Relaxed surfaces of Rb2MgO2 (Ibam)

Miller indices refer to the conventional cell with roughly a = 6.2 Å, b = 10.9 Å, c = 5.5 Å. A slab's termination, or an adsorbate's site, needn't be the most stable one. Unless it was free, the lattice is the bulk crystal's, which may come from another functional.

A (110) slab (6 Mg, 12 O and 12 Rb atoms), relaxed in r2SCAN+rVV10:
30
Lattice="5.4764 0 0 2.7382 6.2827 0 0 0 32.2738" pbc="T T F"
Rb 5.476 0.104 8.075
O 2.738 0.213 9.334
Rb 5.476 3.613 9.534
O 2.738 4.898 10.301
Mg 4.12 6.247 10.776
Mg 6.833 6.247 10.776
O 5.476 1.366 11.14
Rb 2.738 2.593 11.699
O 5.476 5.905 12.189
Rb 5.476 3.347 13.335
Rb 2.738 5.862 13.567
O 2.738 3.378 14.713
Rb 2.738 0.487 14.997
O 5.476 1.669 15.714
Mg 1.369 3.065 16.137
Mg 4.107 3.065 16.137
O 5.476 4.46 16.56
Rb 2.738 5.642 17.276
O 2.738 2.751 17.561
Rb 2.738 0.267 18.706
Rb 5.476 2.782 18.938
O 5.476 0.224 20.085
Rb 2.738 3.536 20.574
O 5.476 4.764 21.134
Mg 4.095 6.166 21.498
Mg 6.858 6.166 21.498
O 2.738 1.232 21.973
Rb 5.476 2.516 22.739
O 2.738 5.916 22.94
Rb 5.476 6.026 24.199

A (010) slab (6 Mg, 12 O and 12 Rb atoms), relaxed in r2SCAN+rVV10:
30
Lattice="5.4764 0 0 0 6.2057 0 0 0 30.2201" pbc="T T F"
Rb 2.738 1.001 7.926
Rb 0 5.205 7.926
O 0 1.998 8.699
O 2.738 4.208 8.699
Mg 1.369 3.103 9.661
Mg 4.107 3.103 9.661
O 2.738 2.021 10.629
O 0 4.185 10.629
Rb 0 0.838 11.337
Rb 2.738 5.368 11.337
Rb 2.738 2.243 13.41
Rb 0 3.963 13.41
O 0 1.064 14.115
O 2.738 5.141 14.115
Mg 1.369 0 15.11
Mg 4.107 0 15.11
O 2.738 1.064 16.105
O 0 5.141 16.105
Rb 0 2.243 16.81
Rb 2.738 3.963 16.81
Rb 2.738 0.838 18.883
Rb 0 5.368 18.883
O 0 2.021 19.591
O 2.738 4.185 19.591
Mg 1.369 3.103 20.559
Mg 4.107 3.103 20.559
O 2.738 1.998 21.521
O 0 4.208 21.521
Rb 0 1.001 22.294
Rb 2.738 5.205 22.294

A (100) slab (8 Mg, 16 O and 16 Rb atoms), relaxed in r2SCAN+rVV10:
40
Lattice="5.4764 0 0 0 10.926 0 0 0 29.7" pbc="T T F"
Rb 0 3.879 7.987
Rb 2.738 7.047 7.987
O 2.738 4.553 9.026
O 0 6.373 9.026
Mg 1.369 5.463 10.17
Mg 4.107 5.463 10.17
Rb 0 1.589 11.012
Rb 2.738 9.337 11.012
O 0 4.408 11.15
O 2.738 6.518 11.15
O 2.738 0.952 12.322
Rb 2.738 3.638 12.3
Rb 0 7.288 12.3
O 0 9.975 12.322
Mg 1.369 0 13.402
Mg 4.107 0 13.402
Rb 0 3.763 14.075
Rb 2.738 7.163 14.075
O 0 1.006 14.458
O 2.738 9.92 14.458
O 2.738 4.457 15.242
O 0 6.469 15.242
Rb 2.738 1.7 15.625
Rb 0 9.226 15.625
Mg 1.369 5.463 16.298
Mg 4.107 5.463 16.298
Rb 0 1.825 17.4
O 0 4.512 17.378
O 2.738 6.415 17.378
Rb 2.738 9.101 17.4
O 2.738 1.055 18.55
O 0 9.871 18.55
Rb 2.738 3.874 18.688
Rb 0 7.052 18.688
Mg 1.369 0 19.53
Mg 4.107 0 19.53
O 0 0.91 20.674
O 2.738 10.016 20.674
Rb 2.738 1.584 21.713
Rb 0 9.342 21.713

A (121) slab (8 Mg, 16 O and 16 Rb atoms), relaxed in r2SCAN+rVV10:
40
Lattice="6.8535 0 0 0.6215 8.2532 0 0 0 28.693" pbc="T T F"
Rb 4.915 7.318 7.89
Rb 1.493 4.918 8.162
Mg 5.077 2.785 8.791
O 5.75 1.026 8.927
O 3.265 3.223 9.339
O 5.88 4.508 9.307
Rb 1.625 0.926 9.725
O 3.139 6.516 9.806
Mg 4.093 4.829 10.169
Rb 6.263 7.081 10.822
Rb 1.274 3.892 11.387
Rb 4.876 2 11.663
Mg 3.012 6.704 11.808
O 3.912 4.937 12.148
O 3.113 0.12 12.629
O 1.23 6.875 12.712
O 0.301 2.056 13.251
Mg 1.308 0.355 13.43
Rb 6.164 4.793 13.818
Rb 3.138 2.758 14.318
Rb 5.861 7.982 14.375
Rb 2.835 5.947 14.875
Mg 0.216 2.132 15.263
O 1.222 0.431 15.442
O 0.915 3.865 15.981
O 5.264 2.367 16.064
O 5.087 5.803 16.545
Mg 5.987 4.036 16.885
Rb 3.501 0.487 17.029
Rb 0.871 6.848 17.306
Rb 2.736 3.659 17.871
Mg 4.905 5.911 18.524
O 5.86 4.224 18.887
Rb 6.752 1.561 18.968
O 3.119 6.232 19.386
O 5.734 7.517 19.354
O 2.628 1.461 19.766
Mg 3.922 7.955 19.902
Rb 0.653 5.822 20.531
Rb 4.083 3.422 20.803

A (010) slab (18 Mg, 36 O and 36 Rb atoms), relaxed in r2SCAN+rVV10:
90
Lattice="6.2057 0 0 0 16.4291 0 0 0 30.2201" pbc="T T F"
Rb 1.901 8.211 7.255
Rb 4.323 16.413 7.258
Rb 0.688 2.461 8.05
Rb 5.527 5.743 8.069
Rb 5.525 10.676 8.078
Rb 0.692 13.945 8.066
O 4.168 2.64 8.615
O 2.051 5.567 8.608
O 2.048 10.858 8.622
O 4.172 13.775 8.63
O 4.173 8.212 8.675
O 2.043 16.419 8.661
Mg 3.104 4.102 9.465
Mg 3.106 12.316 9.482
Mg 3.087 1.368 9.69
Mg 3.12 6.836 9.696
Mg 3.118 9.583 9.702
Mg 3.089 15.05 9.7
O 1.984 2.789 10.542
O 4.211 5.413 10.562
O 4.211 11.001 10.576
O 1.989 13.631 10.561
O 4.07 -0.001 10.738
O 2.123 8.207 10.727
Rb 5.29 2.781 11.33
Rb 0.924 5.426 11.335
Rb 5.482 8.21 11.277
Rb 0.922 10.994 11.349
Rb 0.72 16.424 11.256
Rb 5.286 13.638 11.353
Rb 2.231 2.726 13.329
Rb 3.999 5.475 13.366
Rb 3.979 10.947 13.384
Rb 2.222 13.697 13.354
Rb 2.299 8.206 13.453
Rb 3.924 16.423 13.467
O 5.151 2.742 14.091
O 1.081 5.474 14.088
O 5.167 8.209 14.09
O 1.08 10.956 14.107
O 5.136 13.678 14.116
O 1.047 16.412 14.06
Mg 0.016 1.362 15.071
Mg 0.024 4.104 15.085
Mg 0.021 6.841 15.092
Mg 0.017 9.579 15.088
Mg 0.01 12.316 15.102
Mg 0.007 15.055 15.092
O 1.108 2.725 16.035
O 5.182 0.003 16.113
O 5.179 5.47 16.101
O 1.083 8.216 16.087
O 5.159 10.941 16.1
O 1.086 13.687 16.074
Rb 3.955 2.73 16.746
Rb 2.271 5.478 16.774
Rb 3.983 8.207 16.797
Rb 2.23 10.944 16.835
Rb 3.953 13.692 16.782
Rb 2.239 16.422 16.789
Rb 0.792 2.734 18.742
Rb 0.828 8.284 18.826
Rb 0.818 13.617 18.82
Rb 5.367 5.506 18.945
Rb 5.233 10.949 18.901
Rb 5.356 16.394 18.95
O 1.942 0.016 19.514
O 4.097 2.733 19.518
O 1.951 5.458 19.509
O 4.093 8.211 19.586
O 4.085 13.692 19.582
O 1.957 10.948 19.658
Mg 3.003 1.38 20.49
Mg 3.008 4.091 20.485
Mg 2.973 6.837 20.499
Mg 2.964 15.062 20.5
Mg 3.05 9.573 20.656
Mg 3.046 12.327 20.651
O 4.012 0.01 21.534
O 1.968 2.738 21.531
O 4.021 5.458 21.529
O 1.921 8.163 21.539
O 4.187 10.953 21.529
O 1.911 13.733 21.535
Rb 5.377 2.736 22.026
Rb 5.349 7.914 22.127
Rb 5.342 13.983 22.126
Rb 0.719 10.953 22.24
Rb 1.612 0.063 22.814
Rb 1.617 5.406 22.811
